Relaxed structures: P42/n Hf3Ge(110) on Fm-3m HfB12(100)

1 cell of Hf3Ge(110) on 3 of HfB12(100), with [001] along [011]; the film is strained by +1.5% and −3.5% in the plane and +0.8% along its normal. The learned potential PET-MAD placed the film on the substrate, for up to three pairs of terminations. DFT then relaxed up to 6 Å on each side of the interface, with the rest of the substrate held and the rest of the film rigid, and the same atoms of each slab alone.

The interface (108 B, 16 Ge and 57 Hf atoms), relaxed in r2SCAN+rVV10:
181
Lattice="5.2068 0 0 0 15.6205 0 0 0 38.4" pbc="T T F"
B 3.691 0.273 6.639
B 4.933 1.515 6.635
B 3.691 5.48 6.639
B 4.933 6.722 6.635
B 3.691 10.687 6.639
B 4.933 11.929 6.635
B 2.062 0.059 6.905
B 5.146 3.142 6.907
B 2.062 5.266 6.905
B 5.146 8.348 6.907
B 2.062 10.473 6.905
B 5.146 13.555 6.907
Hf 2.689 2.523 7.171
Hf 2.689 7.729 7.171
Hf 2.689 12.936 7.171
B 1.004 4.203 7.781
B 1.004 9.41 7.781
B 1.004 14.616 7.781
B 0.925 0.887 7.874
B 4.324 4.284 7.878
B 0.925 6.094 7.874
B 4.324 9.491 7.878
B 0.925 11.301 7.874
B 4.324 14.698 7.878
B 4.389 0.822 8.131
B 4.389 6.028 8.131
B 4.389 11.235 8.131
B 1.737 3.471 9.149
B 1.737 8.678 9.149
B 1.737 13.885 9.149
B 1.727 1.683 9.185
B 3.525 3.482 9.186
B 1.727 6.89 9.185
B 3.525 8.689 9.186
B 1.727 12.096 9.185
B 3.525 13.896 9.186
B 3.52 1.689 9.29
B 3.52 6.895 9.29
B 3.52 12.102 9.29
B 0.858 2.616 10.441
B 2.59 4.35 10.443
B 0.858 7.823 10.441
B 2.59 9.557 10.443
B 0.858 13.03 10.441
B 2.59 14.764 10.443
Hf 5.205 0.003 10.481
B 2.566 0.817 10.473
B 4.39 2.641 10.473
Hf 5.205 5.21 10.481
B 2.566 6.024 10.473
B 4.39 7.848 10.473
Hf 5.205 10.416 10.481
B 2.566 11.231 10.473
B 4.39 13.055 10.473
B 1.719 1.719 11.714
B 3.487 1.719 11.714
B 1.719 3.487 11.714
B 3.487 3.487 11.714
B 1.719 6.926 11.714
B 3.487 6.926 11.714
B 1.719 8.694 11.714
B 3.487 8.694 11.714
B 1.719 12.133 11.714
B 3.487 12.133 11.714
B 1.719 13.901 11.714
B 3.487 13.901 11.714
B 0.896 0.919 12.943
B 4.331 0.886 12.883
B 0.848 4.323 12.864
B 4.322 4.305 12.875
B 0.902 6.094 12.913
B 4.314 9.532 12.906
B 0.873 9.591 12.87
B 4.337 11.305 12.927
B 4.305 14.743 12.939
B 0.885 14.754 12.912
B 4.282 6.101 12.986
B 0.922 11.356 12.982
Hf 2.562 7.871 13.883
Hf 2.559 2.569 13.973
Hf 2.608 13.117 13.982
B 3.416 5.007 14.13
B 0.08 7.034 14.095
B 1.778 0.029 14.191
B 3.461 0.067 14.209
B 5.17 1.806 14.169
B 5.166 3.498 14.201
B 1.729 5.116 14.159
B 0.015 8.714 14.153
B 3.458 10.324 14.172
B 1.765 10.42 14.215
B 0.011 12.191 14.226
B 5.19 13.888 14.199
B 4.136 6.234 15.054
B 1.014 9.428 15.448
B 4.134 11.388 15.385
B 0.988 14.658 15.439
B 4.239 1.117 15.492
B 0.95 4.277 15.461
B 0.634 5.955 15.453
B 0.76 0.795 15.567
B 4.466 4.599 15.601
B 4.539 9.713 15.638
B 4.475 14.942 15.606
B 0.645 11.115 15.749
B 3.183 7.077 16.095
B 2.032 8.383 16.345
B 3.13 12.304 16.398
B 1.692 1.827 16.478
B 3.272 2.238 16.525
B 1.937 13.665 16.455
B 1.573 6.75 16.59
B 3.637 8.596 16.57
B 3.615 13.908 16.625
B 1.85 3.461 16.665
B 3.634 3.914 16.965
B 1.426 12.04 16.991
Hf 2.742 0.181 17.658
Hf 5.18 2.028 17.95
Hf 0.333 5.104 17.894
Hf 0.277 8.389 17.857
Hf 2.903 10.215 17.91
Hf 0.222 14.329 18.13
Hf 2.938 6.966 18.376
Hf 2.822 12.98 18.632
Hf 2.791 3.44 19.123
Hf 0.391 11.316 19.446
Ge 1.439 0.981 19.947
Ge 1.76 8.904 20.052
Hf 4.056 0.609 20.525
Ge 4.042 5.581 20.53
Hf 4.329 8.457 20.665
Ge 4.408 13.467 20.707
Hf 0.291 3.344 21
Hf 1.47 6.241 20.985
Hf 1.713 14.112 21.078
Hf 2.904 11.202 21.178
Hf 2.912 3.923 22.632
Hf 0.255 11.735 22.732
Hf 1.724 1.024 22.751
Hf 1.455 8.83 22.798
Ge 4.367 1.652 23.155
Hf 4.327 6.684 23.179
Ge 4.025 9.461 23.157
Hf 4.069 14.494 23.177
Ge 1.759 6.263 23.803
Ge 1.43 14.073 23.803
Hf 0.415 3.816 24.324
Hf 2.776 11.631 24.324
Hf 0.314 0.528 25.484
Hf 2.874 8.336 25.485
Hf 3.017 2.181 25.586
Hf 0.175 9.991 25.585
Hf 3.012 5.098 25.962
Hf 0.173 12.905 25.961
Hf 0.307 6.755 26.062
Hf 2.881 14.568 26.061
Hf 0.407 3.449 27.195
Hf 2.782 11.258 27.194
Ge 1.756 1.003 27.767
Ge 1.434 8.814 27.767
Hf 4.325 0.586 28.392
Ge 4.37 5.629 28.379
Hf 4.069 8.397 28.39
Ge 4.026 13.44 28.378
Hf 1.733 6.248 28.791
Hf 1.455 14.06 28.791
Hf 2.903 3.349 28.878
Hf 0.284 11.159 28.878
Hf 0.289 3.908 30.355
Hf 2.894 11.72 30.357
Hf 1.564 1 30.57
Hf 1.623 8.809 30.569
Ge 4.142 1.608 31.022
Hf 4.167 6.639 30.965
Ge 4.25 9.418 31.015
Hf 4.225 14.453 30.963
Ge 1.541 6.254 31.618
Ge 1.644 14.062 31.615
Hf 2.831 3.889 31.825
Hf 0.351 11.697 31.828

The strained slab of P42/n Hf3Ge(110) alone (16 Ge and 48 Hf atoms), relaxed in r2SCAN+rVV10:
64
Lattice="5.2068 0 0 0 15.6205 0 0 0 28" pbc="T T F"
Hf 2.794 0.346 6.972
Hf 0.368 8.156 6.973
Hf 5.135 2.12 7.326
Hf 3.235 9.931 7.327
Hf 2.95 6.874 7.483
Hf 0.213 14.684 7.483
Hf 0.341 5.176 7.591
Hf 2.821 12.986 7.591
Hf 2.752 3.467 8.645
Hf 0.412 11.278 8.645
Ge 1.411 1.014 9.258
Ge 1.751 8.824 9.259
Hf 4.032 0.61 9.809
Hf 4.338 8.42 9.809
Ge 4.337 13.458 9.849
Ge 4.033 5.648 9.85
Hf 1.487 6.264 10.232
Hf 1.676 14.074 10.232
Hf 0.243 3.365 10.288
Hf 2.92 11.175 10.288
Hf 2.915 3.906 11.89
Hf 0.249 11.716 11.891
Hf 1.716 1.018 12.009
Hf 1.445 8.828 12.01
Ge 4.354 1.639 12.376
Hf 4.315 6.671 12.399
Ge 4.013 9.449 12.377
Hf 4.057 14.481 12.397
Ge 1.747 6.251 13.024
Ge 1.417 14.061 13.024
Hf 0.402 3.803 13.545
Hf 2.764 11.618 13.544
Hf 0.302 0.515 14.705
Hf 2.862 8.323 14.706
Hf 3.004 2.168 14.807
Hf 0.162 9.979 14.806
Hf 3 5.085 15.182
Hf 0.161 12.892 15.181
Hf 0.295 6.742 15.283
Hf 2.869 14.555 15.282
Hf 0.395 3.436 16.415
Hf 2.77 11.245 16.414
Ge 1.744 0.99 16.987
Ge 1.422 8.801 16.987
Hf 4.313 0.573 17.612
Ge 4.358 5.617 17.599
Hf 4.057 8.385 17.611
Ge 4.014 13.427 17.599
Hf 1.721 6.235 18.011
Hf 1.442 14.047 18.011
Hf 2.891 3.336 18.098
Hf 0.272 11.146 18.099
Hf 0.276 3.895 19.576
Hf 2.882 11.707 19.578
Hf 1.552 0.987 19.791
Hf 1.611 8.796 19.79
Ge 4.13 1.596 20.242
Hf 4.155 6.627 20.185
Ge 4.238 9.405 20.236
Hf 4.213 14.44 20.184
Ge 1.529 6.241 20.838
Ge 1.632 14.049 20.835
Hf 2.818 3.877 21.045
Hf 0.339 11.684 21.048

The interface (108 B, 16 Ge and 57 Hf atoms), relaxed in r2SCAN+rVV10:
181
Lattice="5.2068 0 0 0 15.6205 0 0 0 38.4" pbc="T T F"
B 3.691 0.273 6.639
B 4.933 1.515 6.636
B 3.691 5.48 6.639
B 4.933 6.722 6.636
B 3.691 10.687 6.639
B 4.933 11.929 6.636
B 2.062 0.059 6.906
B 5.146 3.142 6.907
B 2.062 5.266 6.906
B 5.146 8.348 6.907
B 2.062 10.473 6.906
B 5.146 13.555 6.907
Hf 2.689 2.523 7.171
Hf 2.689 7.729 7.171
Hf 2.689 12.936 7.171
B 1.004 4.203 7.781
B 1.004 9.41 7.781
B 1.004 14.616 7.781
B 0.925 0.887 7.874
B 4.324 4.284 7.879
B 0.925 6.094 7.874
B 4.324 9.491 7.879
B 0.925 11.301 7.874
B 4.324 14.698 7.879
B 4.389 0.822 8.132
B 4.389 6.028 8.132
B 4.389 11.235 8.132
B 1.737 3.471 9.149
B 1.737 8.678 9.149
B 1.737 13.885 9.149
B 1.727 1.683 9.185
B 3.525 3.482 9.186
B 1.727 6.89 9.185
B 3.525 8.689 9.186
B 1.727 12.096 9.185
B 3.525 13.896 9.186
B 3.52 1.689 9.291
B 3.52 6.895 9.291
B 3.52 12.102 9.291
B 0.858 2.616 10.442
B 2.59 4.35 10.443
B 0.858 7.823 10.442
B 2.59 9.557 10.443
B 0.858 13.03 10.442
B 2.59 14.764 10.443
Hf 5.205 0.003 10.482
B 2.566 0.817 10.473
B 4.39 2.641 10.473
Hf 5.205 5.21 10.482
B 2.566 6.024 10.473
B 4.39 7.848 10.473
Hf 5.205 10.416 10.482
B 2.566 11.231 10.473
B 4.39 13.055 10.473
B 1.719 1.719 11.714
B 3.487 1.719 11.714
B 1.719 3.487 11.714
B 3.487 3.487 11.714
B 1.719 6.926 11.714
B 3.487 6.926 11.714
B 1.719 8.694 11.714
B 3.487 8.694 11.714
B 1.719 12.133 11.714
B 3.487 12.133 11.714
B 1.719 13.901 11.714
B 3.487 13.901 11.714
B 0.865 0.896 12.918
B 4.312 0.893 12.912
B 0.901 4.29 12.927
B 4.338 4.311 12.91
B 0.89 6.062 12.902
B 4.327 6.099 12.916
B 0.924 9.522 12.937
B 0.867 11.312 12.918
B 4.314 11.309 12.917
B 0.859 14.733 12.905
B 4.29 14.752 12.9
B 4.333 9.534 12.959
Hf 2.605 2.569 13.844
Hf 2.628 7.662 14.005
Hf 2.519 13.195 14.052
B 3.394 0.035 14.163
B 1.71 0.051 14.173
B 0.044 3.426 14.207
B 1.768 5.129 14.197
B 3.459 5.202 14.154
B 0.044 6.953 14.166
B 0.087 8.65 14.195
B 1.787 10.396 14.175
B 3.476 10.54 14.212
B 5.104 12.154 14.232
B 5.141 13.863 14.168
B 5.192 1.74 14.254
B 4.189 9.408 15.346
B 4.221 4.229 15.44
B 0.974 6.139 15.437
B 1.078 11.42 15.374
B 0.811 14.762 15.443
B 4.457 5.972 15.49
B 4.225 14.714 15.45
B 0.857 0.923 15.638
B 4.12 0.915 15.593
B 0.704 9.735 15.582
B 0.805 4.388 15.687
B 4.585 11.079 15.731
B 2.735 3.599 16.038
B 2.432 1.918 16.098
B 1.884 7.156 16.434
B 3.241 8.432 16.395
B 2.218 12.264 16.408
B 3.504 6.798 16.53
B 3.383 13.601 16.457
B 1.672 13.883 16.55
B 1.578 8.799 16.709
B 3.74 11.828 17.084
B 1.499 3.336 17.197
B 1.206 1.605 17.289
Hf 5.069 15.244 17.661
Hf 3.973 2.625 17.769
Hf 0.971 10.88 17.814
Hf 5.164 7.603 17.966
Hf 2.352 5.392 18.114
Ge 2.447 0.455 18.617
Ge 2.562 8.597 18.597
Hf 2.536 13.402 18.613
Ge 4.896 5.114 19.052
Ge 5.175 13.039 19.319
Hf 1.18 2.752 19.625
Hf 3.812 10.668 19.731
Hf 3.702 7.298 20.737
Hf 1.044 15.146 20.844
Hf 3.603 1.121 20.944
Hf 1.146 8.953 20.949
Hf 3.66 4.036 21.28
Hf 1.081 5.692 21.31
Hf 1.188 11.853 21.354
Hf 3.705 13.475 21.468
Hf 0.946 2.403 22.543
Hf 3.816 10.186 22.57
Ge 5.157 7.749 23.089
Ge 4.819 15.56 23.088
Ge 2.214 4.547 23.733
Hf 2.516 7.325 23.715
Ge 2.553 12.358 23.732
Hf 2.252 15.138 23.714
Hf 4.853 5.179 24.135
Hf 5.12 12.986 24.134
Hf 3.67 2.282 24.203
Hf 1.104 10.089 24.205
Hf 1.105 2.847 25.792
Hf 3.665 10.656 25.793
Hf 4.853 7.758 25.855
Hf 5.12 15.566 25.854
Ge 2.554 0.575 26.259
Hf 2.514 5.606 26.282
Ge 2.212 8.384 26.26
Hf 2.256 13.417 26.28
Ge 5.153 5.186 26.906
Ge 4.824 12.996 26.906
Hf 3.8 2.749 27.389
Hf 0.97 10.561 27.391
Hf 1.041 7.242 28.593
Hf 3.723 15.052 28.594
Hf 1.229 1.124 28.743
Hf 3.539 8.933 28.74
Hf 1.125 4.008 29.093
Hf 3.64 11.816 29.095
Hf 3.654 5.729 29.154
Hf 1.111 13.541 29.154
Hf 3.764 2.457 30.312
Hf 1.004 10.264 30.311
Ge 4.853 7.793 31.004
Ge 5.12 15.604 31.005
Hf 2.251 7.434 31.292
Hf 2.513 15.25 31.289
Ge 2.457 4.655 31.63
Ge 2.313 12.466 31.631
Hf 5.042 5.135 31.68
Hf 4.934 12.951 31.685
Hf 1.124 2.294 31.823
Hf 3.644 10.104 31.818

The strained slab of P42/n Hf3Ge(110) alone (16 Ge and 48 Hf atoms), relaxed in r2SCAN+rVV10:
64
Lattice="5.2068 0 0 0 15.6205 0 0 0 26.88" pbc="T T F"
Ge 2.242 0.464 6.781
Hf 3.638 2.785 6.752
Ge 2.551 8.274 6.782
Hf 1.156 10.595 6.753
Hf 5.148 7.7 6.852
Hf 4.852 15.51 6.852
Hf 2.322 5.53 7.088
Hf 2.472 13.34 7.087
Ge 4.915 5.071 7.443
Ge 5.084 12.881 7.443
Hf 1.016 2.627 8.128
Hf 3.777 10.436 8.129
Hf 3.651 7.131 9.292
Hf 1.142 14.941 9.291
Hf 3.622 1.069 9.381
Hf 1.171 8.878 9.382
Hf 3.548 3.951 9.7
Hf 1.245 11.76 9.699
Hf 1.058 5.637 9.831
Hf 3.735 13.448 9.831
Hf 0.986 2.301 11.042
Hf 3.809 10.112 11.043
Ge 5.169 7.674 11.531
Ge 4.832 15.486 11.53
Ge 2.226 4.472 12.175
Hf 2.528 7.25 12.157
Ge 2.566 12.283 12.174
Hf 2.264 15.063 12.156
Hf 3.682 2.207 12.646
Hf 4.865 5.104 12.577
Hf 1.116 10.014 12.647
Hf 5.132 12.911 12.576
Hf 1.118 2.772 14.234
Hf 3.677 10.581 14.235
Hf 4.866 7.683 14.297
Hf 5.132 15.491 14.296
Ge 2.566 0.5 14.701
Hf 2.527 5.532 14.724
Ge 2.224 8.309 14.702
Hf 2.268 13.342 14.722
Ge 5.165 5.111 15.348
Ge 4.836 12.921 15.349
Hf 3.813 2.674 15.831
Hf 0.982 10.486 15.833
Hf 1.054 7.167 17.036
Hf 3.736 14.977 17.036
Hf 1.241 1.049 17.186
Hf 3.551 8.858 17.182
Hf 1.137 3.933 17.535
Hf 3.652 11.741 17.537
Hf 3.666 5.654 17.596
Hf 1.123 13.466 17.596
Hf 3.776 2.382 18.754
Hf 1.016 10.189 18.753
Ge 4.865 7.718 19.446
Ge 5.132 15.529 19.448
Hf 2.263 7.359 19.734
Hf 2.525 15.175 19.731
Ge 2.469 4.58 20.073
Hf 5.054 5.061 20.122
Ge 2.325 12.392 20.073
Hf 4.947 12.876 20.128
Hf 1.136 2.219 20.265
Hf 3.657 10.029 20.26

The interface (108 B, 16 Ge and 57 Hf atoms), relaxed in r2SCAN+rVV10:
181
Lattice="5.2068 0 0 0 15.6205 0 0 0 40.32" pbc="T T F"
B 0.997 0.992 7.46
B 4.22 4.213 7.456
B 0.588 4.624 7.541
B 0.997 6.199 7.46
B 4.22 9.42 7.456
B 0.588 9.831 7.541
B 0.997 11.405 7.46
B 4.22 14.627 7.456
B 0.588 15.038 7.541
B 4.622 0.585 7.554
B 4.622 5.792 7.554
B 4.622 10.999 7.554
B 1.96 1.957 8.296
B 3.253 3.252 8.295
B 1.96 7.164 8.296
B 3.253 8.459 8.295
B 1.96 12.371 8.296
B 3.253 13.666 8.295
B 3.636 1.574 8.517
B 1.576 3.632 8.506
B 3.636 6.781 8.517
B 1.576 8.839 8.506
B 3.636 11.988 8.517
B 1.576 14.046 8.506
B 2.561 0.844 9.706
B 0.848 2.566 9.707
B 4.365 2.642 9.706
B 2.637 4.362 9.706
B 2.561 6.051 9.706
B 0.848 7.772 9.707
B 4.365 7.849 9.706
B 2.637 9.569 9.706
B 2.561 11.258 9.706
B 0.848 12.979 9.707
B 4.365 13.056 9.706
B 2.637 14.776 9.706
Hf 0.002 5.203 9.96
Hf 0.002 10.409 9.96
Hf 0.002 15.616 9.96
B 1.711 1.711 10.974
B 3.48 1.729 10.971
B 1.731 3.478 10.977
B 3.499 3.498 10.971
B 1.711 6.918 10.974
B 3.48 6.935 10.971
B 1.731 8.685 10.977
B 3.499 8.705 10.971
B 1.711 12.125 10.974
B 3.48 12.142 10.971
B 1.731 13.892 10.977
B 3.499 13.912 10.971
B 0.884 0.884 12.174
B 4.323 0.884 12.174
B 0.884 4.323 12.174
B 4.323 4.323 12.174
B 0.884 6.091 12.174
B 4.323 6.091 12.174
B 0.884 9.53 12.174
B 4.323 9.53 12.174
B 0.884 11.298 12.174
B 4.323 11.298 12.174
B 0.884 14.736 12.174
B 4.323 14.736 12.174
Hf 2.589 7.734 13.156
Hf 2.576 2.6 13.345
Hf 2.648 13.113 13.27
B 1.803 0.05 13.399
B 3.466 0.045 13.445
B 5.149 3.432 13.436
B 1.753 5.242 13.438
B 1.855 10.48 13.422
B 5.188 13.81 13.41
B 5.156 1.753 13.455
B 3.43 5.198 13.465
B 5.128 6.948 13.475
B 5.097 8.642 13.453
B 3.548 10.479 13.526
B 5.193 12.116 13.493
B 1.105 9.331 14.487
B 0.909 4.271 14.638
B 0.963 14.682 14.568
B 0.908 0.892 14.67
B 0.808 6.042 14.732
B 4.352 14.72 14.672
B 4.322 0.889 14.765
B 4.3 4.286 14.76
B 4.226 6.094 14.77
B 0.906 11.126 14.8
B 4.569 9.626 14.916
B 4.403 11.344 14.889
B 2.099 8.375 15.554
B 1.884 13.775 15.7
B 1.792 3.426 15.809
B 1.724 1.683 15.986
B 1.805 11.99 16.005
B 3.591 13.903 15.97
B 3.565 3.434 16.135
B 1.583 6.801 16.073
B 3.378 6.962 16.059
B 3.571 1.597 16.196
B 3.647 8.837 16.199
B 3.644 12.11 16.245
B 0.832 8.337 16.642
Hf 0.171 15.513 16.644
Hf 5.116 5.156 16.8
B 2.127 9.332 17.042
B 2.399 0.653 17.137
B 1.101 13.186 17.089
B 1.002 2.955 17.19
B 2.659 11.001 17.238
B 2.334 14.497 17.179
B 2.412 4.149 17.334
B 4.425 7.819 17.336
Hf 0.209 10.799 17.305
B 4.591 13.296 17.317
B 2.252 5.93 17.417
B 4.517 2.601 17.471
Hf 0.981 7.698 18.837
Hf 3.667 0.033 18.879
Hf 1.157 1.654 19.12
Hf 3.334 9.444 19.068
Hf 3.336 12.411 19.182
Hf 3.651 6.258 19.34
Hf 0.824 13.949 19.333
Hf 1.134 4.629 19.451
Hf 3.783 3.032 20.332
Hf 0.704 10.775 20.488
Ge 4.718 8.285 21.114
Ge 5.036 0.492 21.153
Hf 2.403 0.072 21.663
Ge 2.501 5.09 21.724
Hf 2.143 7.858 21.678
Ge 2.042 12.913 21.68
Hf 5.038 5.716 22.101
Hf 4.682 13.503 22.087
Hf 1.009 2.832 22.154
Hf 3.484 10.639 22.171
Hf 0.968 11.192 23.743
Hf 3.556 3.373 23.754
Hf 4.723 0.483 23.879
Hf 4.999 8.298 23.851
Ge 2.088 1.108 24.231
Ge 2.43 8.919 24.23
Hf 2.132 6.141 24.251
Hf 2.39 13.951 24.253
Ge 4.699 5.72 24.878
Ge 5.029 13.531 24.878
Hf 0.839 3.278 25.398
Hf 3.684 11.083 25.398
Hf 3.584 7.795 26.559
Hf 0.937 15.603 26.559
Hf 3.445 1.638 26.66
Hf 1.08 9.448 26.661
Hf 3.443 4.552 27.035
Hf 1.075 12.365 27.036
Hf 0.944 6.214 27.136
Hf 3.577 14.022 27.137
Hf 0.845 2.905 28.268
Hf 3.677 10.716 28.269
Ge 4.704 0.461 28.841
Ge 5.026 8.27 28.841
Hf 2.132 0.044 29.465
Ge 2.089 5.087 29.453
Hf 2.388 7.853 29.466
Ge 2.433 12.897 29.453
Hf 4.725 5.707 29.865
Hf 5.003 13.515 29.865
Hf 3.554 2.806 29.953
Hf 0.966 10.616 29.952
Hf 0.957 3.367 31.432
Hf 3.558 11.175 31.43
Hf 4.893 0.456 31.644
Hf 4.834 8.267 31.644
Hf 2.288 6.099 32.038
Hf 2.23 13.907 32.039
Ge 2.313 1.065 32.09
Ge 2.205 8.876 32.096
Ge 4.914 5.708 32.689
Ge 4.811 13.521 32.692
Hf 3.621 3.344 32.902
Hf 0.893 11.157 32.899
